Relaxed structures from a DFT study of interstitial F in amorphous In-Zn oxide (In:Zn = 2:1)

They can include metastable forms and reference structures, such as a clean host or a free molecule. Learned potentials proposed many of the starting structures, and made any amorphous part.

A periodic cell (FIn48O96Zn24, charge -1), relaxed in r2SCAN:
169
Lattice="13.0532 0 0 0 13.0532 0 0 0 13.0532" pbc="T T T"
O 9.891 8.862 0.159
Zn 4.431 4.586 0.343
O 0.214 7.83 0.273
In 0.965 12.17 0.331
Zn 10.285 10.786 0.408
O 5.247 6.295 0.527
O 4.77 11.43 0.504
O 5.273 0.992 0.628
O 7.033 3.504 0.588
Zn 6.592 10.537 0.634
In 11.096 0.719 0.738
O 9.288 12.653 0.742
O 12.015 11.792 0.84
Zn 3.445 7.206 0.93
O 12.616 4.944 0.999
O 2.652 5.441 1.04
In 7.397 5.522 0.98
O 2.471 0.529 1.103
O 12.971 1.539 1.185
O 9.492 4.737 1.165
O 3.396 8.998 1.517
O 7.947 7.481 1.573
O 4.045 3.184 1.734
Zn 5.911 2.463 1.831
In 4.246 12.846 2.001
In 0.067 6.931 2.109
Zn 8.016 13.013 2.107
Zn 8.804 3.073 2.192
Zn 9.714 8.372 2.221
O 10.53 2.07 2.281
In 12.379 3.265 2.253
O 7.158 11.185 2.286
O 1.258 11.51 2.383
O 10.322 10.306 2.466
O 11.114 7.125 2.684
In 1.072 0.726 2.8
O 7.447 1.721 2.777
In 12.319 10.784 2.811
Zn 10.225 5.472 2.879
In 2.702 4.335 2.954
O 6.471 5.468 2.988
O 0.507 8.891 3.016
In 2.547 9.918 3.128
In 6.718 7.555 3.282
O 1.121 2.911 3.407
O 1.288 5.867 3.458
O 4.034 11.488 3.53
Zn 5.793 10.648 3.708
O 12.321 12.991 3.717
O 8.976 4.261 3.818
O 11.636 4.386 3.797
O 9.095 12.897 3.838
O 8.457 8.738 3.861
In 8.855 10.82 3.926
Zn 10.664 0.968 4.005
O 5.292 8.816 4.149
O 2.547 0.777 4.194
O 5.349 0.94 4.426
In 7.391 0.727 4.856
O 3.534 3.964 4.934
In 7.301 4.87 4.865
O 12.129 10.336 4.938
O 7.033 11.537 4.851
In 0.039 5.228 5.04
In 0.395 8.675 5.12
O 2.347 9.465 5.15
Zn 10.196 3.7 5.291
Zn 4.88 2.59 5.385
O 6.982 6.885 5.356
Zn 12.791 12.215 5.411
In 3.85 12.755 5.409
In 1.859 2.297 5.474
O 10.072 1.801 5.654
In 8.581 8.213 5.882
O 6.644 3.186 5.958
O 0.491 6.929 6.097
O 9.178 10.388 6.089
In 5.227 8.22 6.173
O 1.469 12.134 6.297
O 1.235 4.097 6.396
O 11.6 4.589 6.398
O 0.166 1.648 6.601
O 3.565 1.558 6.614
O 8.844 4.843 6.56
O 10.442 7.817 6.569
O 4.965 11.517 6.603
In 3.023 5.071 6.839
In 11.133 10.047 6.817
O 7.838 0.169 6.914
In 7.215 11.084 6.853
O 11.549 12.294 7.016
O 4.4 6.57 7.068
In 2.2 10.291 7.11
O 7.019 8.877 7.201
O 0.246 9.402 7.342
In 9.953 0.587 7.381
In 10.438 5.911 7.561
In 12.582 3.288 7.723
O 3.998 9.265 7.691
In 7.705 3.672 7.809
In 0.453 0.061 7.935
Zn 0.617 7.387 8.036
F 6.732 5.573 8.51
O 2.109 6.149 8.456
O 8.918 2.096 8.567
O 3.585 3.747 8.586
In 3.663 1.651 8.717
In 4.689 11.318 8.67
O 2.661 11.643 8.681
Zn 7.426 7.699 8.847
O 10.894 9.866 8.847
O 10.939 4.205 8.932
O 11.981 6.801 8.851
O 6.868 11.28 8.931
In 7.256 0.646 8.987
In 3.664 7.598 8.951
O 5.185 0.349 9.08
O 9.098 6.688 9.11
O 1.71 1.153 9.33
O 11.883 1.418 9.293
O 6.394 3.006 9.311
O 0.598 3.831 9.441
Zn 5.233 4.526 9.408
Zn 12.986 9.792 9.368
O 9.322 12.677 9.382
O 1.736 8.611 9.534
O 0.08 11.724 9.517
Zn 9.403 10.766 9.723
O 5.741 8.123 9.807
In 10.539 8.075 9.894
In 2.392 4.766 10.109
In 10.24 2.674 10.234
In 12.236 5.287 10.311
O 4.23 5.902 10.318
O 8.541 9.078 10.251
In 2.009 12.318 10.522
In 11.581 12.681 10.549
In 6.627 9.94 10.631
Zn 8.881 5.687 10.81
O 4.671 10.87 10.804
In 0.399 2.232 10.851
O 12.292 8.768 10.945
O 8.698 3.809 11.066
O 7.105 0.972 11.166
O 1.014 5.915 11.284
O 3.521 0.537 11.36
In 1.231 8.041 11.488
O 10.297 11.323 11.495
In 6.826 3.033 11.562
O 11.802 3.569 11.587
O 10.735 6.332 11.563
O 0.328 0.281 11.689
In 5.444 7.101 11.662
O 10.433 1.109 11.757
O 4.767 3.444 11.834
In 5.379 12.743 11.827
In 8.754 12.824 11.755
O 1.929 3.296 11.921
O 7.508 6.413 11.964
O 3.349 7.981 12.022
O 7.166 11.498 12.019
O 1.867 10.837 12.073
O 6.308 8.967 12.548
Zn 11.491 8.01 12.631
In 3.707 9.946 12.613
Zn 8.166 8.159 12.72
In 3.414 2.026 12.85
Zn 10.896 4.76 12.926
Zn 1.155 4.85 12.951

A periodic cell (FIn48O96Zn24, charge -1), relaxed in HSE06:
169
Lattice="13.0532 0 0 0 13.0532 0 0 0 13.0532" pbc="T T T"
O 9.903 8.862 0.156
Zn 4.449 4.587 0.348
O 0.216 7.791 0.263
In 0.952 12.206 0.339
Zn 10.289 10.786 0.399
O 5.251 6.307 0.511
O 4.781 11.397 0.456
O 5.267 0.965 0.619
O 7.001 3.526 0.574
Zn 6.605 10.536 0.6
In 11.081 0.713 0.748
O 9.286 12.643 0.71
O 12.012 11.797 0.839
Zn 3.464 7.218 0.93
O 12.625 4.897 1.003
In 7.402 5.519 0.99
O 2.465 0.54 1.108
O 2.663 5.443 1.055
O 12.962 1.492 1.227
O 9.487 4.707 1.17
O 3.371 9.022 1.513
O 7.964 7.465 1.587
O 4.04 3.177 1.721
Zn 5.916 2.439 1.806
In 4.22 12.783 1.905
In 0.071 6.938 2.11
Zn 8.022 12.981 2.086
Zn 8.815 3.06 2.229
Zn 9.74 8.366 2.22
O 10.541 2.057 2.284
In 12.403 3.238 2.264
O 7.16 11.158 2.273
O 1.246 11.522 2.377
O 10.333 10.305 2.477
O 11.127 7.097 2.669
In 1.083 0.705 2.829
O 7.455 1.691 2.758
In 12.311 10.802 2.823
In 2.701 4.321 2.947
Zn 10.249 5.435 2.869
O 6.5 5.481 2.999
O 0.491 8.908 3.017
In 2.528 9.945 3.111
In 6.747 7.549 3.294
O 1.143 2.884 3.405
O 1.273 5.849 3.433
O 4.052 11.521 3.494
Zn 5.789 10.631 3.687
O 12.323 12.971 3.738
O 8.98 4.26 3.843
O 11.654 4.349 3.801
O 9.096 12.861 3.822
O 8.479 8.728 3.868
In 8.852 10.798 3.923
Zn 10.659 0.951 4.001
O 5.32 8.798 4.156
O 2.496 0.734 4.272
O 5.403 1.005 4.496
In 7.414 0.672 4.834
O 7.027 11.518 4.846
O 3.522 3.982 4.924
In 7.321 4.894 4.881
In 0.036 5.243 5.021
O 12.105 10.331 4.956
In 0.401 8.711 5.119
O 2.317 9.548 5.127
Zn 10.198 3.693 5.314
Zn 4.891 2.646 5.432
O 7.01 6.895 5.361
Zn 12.752 12.21 5.448
In 3.931 12.808 5.383
In 1.845 2.292 5.495
O 10.034 1.786 5.637
In 8.58 8.228 5.887
O 6.593 3.325 6.032
O 0.462 6.953 6.053
O 9.168 10.39 6.088
In 5.236 8.212 6.174
O 1.24 4.119 6.368
O 11.604 4.626 6.389
O 1.367 12.147 6.402
O 3.559 1.585 6.612
O 0.149 1.692 6.641
O 8.861 4.843 6.589
O 10.413 7.833 6.613
O 4.938 11.528 6.593
In 3.035 5.07 6.825
In 11.117 10.045 6.822
In 7.2 11.08 6.847
O 7.815 0.167 6.903
O 4.396 6.571 7.049
O 11.483 12.314 7.043
In 2.194 10.333 7.105
O 7.014 8.879 7.188
In 9.9 0.593 7.37
O 0.266 9.391 7.35
In 10.435 5.913 7.568
In 12.609 3.357 7.703
O 3.975 9.254 7.653
In 7.704 3.699 7.832
In 0.364 0.101 7.98
Zn 0.609 7.381 8.005
O 2.114 6.152 8.423
F 6.735 5.589 8.545
O 8.916 2.101 8.555
O 3.58 3.748 8.584
In 3.645 1.654 8.697
In 4.687 11.329 8.663
O 2.678 11.598 8.721
O 11.985 6.779 8.849
O 10.912 9.874 8.841
O 10.963 4.182 8.92
In 3.659 7.604 8.93
Zn 7.442 7.723 8.858
O 6.819 11.255 8.901
In 7.24 0.661 8.988
O 5.177 0.37 9.053
O 9.118 6.687 9.129
O 1.716 1.148 9.332
O 6.412 3.025 9.33
O 11.893 1.376 9.35
O 0.607 3.836 9.433
Zn 5.223 4.527 9.413
Zn 13.013 9.795 9.375
O 9.207 12.688 9.403
O 0.087 11.729 9.549
O 1.746 8.584 9.561
Zn 9.427 10.783 9.714
O 5.734 8.125 9.809
In 10.551 8.08 9.857
In 2.387 4.786 10.082
In 10.253 2.66 10.226
O 8.541 9.094 10.197
In 12.227 5.274 10.312
O 4.214 5.919 10.309
In 2.02 12.335 10.52
In 6.63 9.939 10.617
In 11.633 12.687 10.627
In 0.412 2.246 10.841
Zn 8.893 5.677 10.829
O 4.685 10.866 10.799
O 12.289 8.736 10.929
O 8.711 3.788 11.055
O 7.09 0.976 11.171
O 1.009 5.888 11.275
O 3.534 0.527 11.373
In 1.225 7.992 11.482
O 10.314 11.34 11.476
In 6.835 3.032 11.56
O 11.81 3.554 11.566
O 10.747 6.302 11.573
O 0.353 0.31 11.704
In 5.451 7.107 11.653
In 8.757 12.832 11.72
O 10.433 1.11 11.773
O 4.779 3.442 11.833
In 5.388 12.733 11.802
O 1.939 3.286 11.913
O 7.509 6.399 11.973
O 3.341 7.987 12.034
O 7.177 11.503 11.989
O 1.872 10.895 12.091
O 6.347 8.957 12.523
Zn 11.488 7.981 12.611
In 3.674 9.949 12.583
Zn 8.174 8.137 12.739
In 3.429 2.031 12.835
Zn 10.909 4.736 12.935
Zn 1.174 4.839 12.957
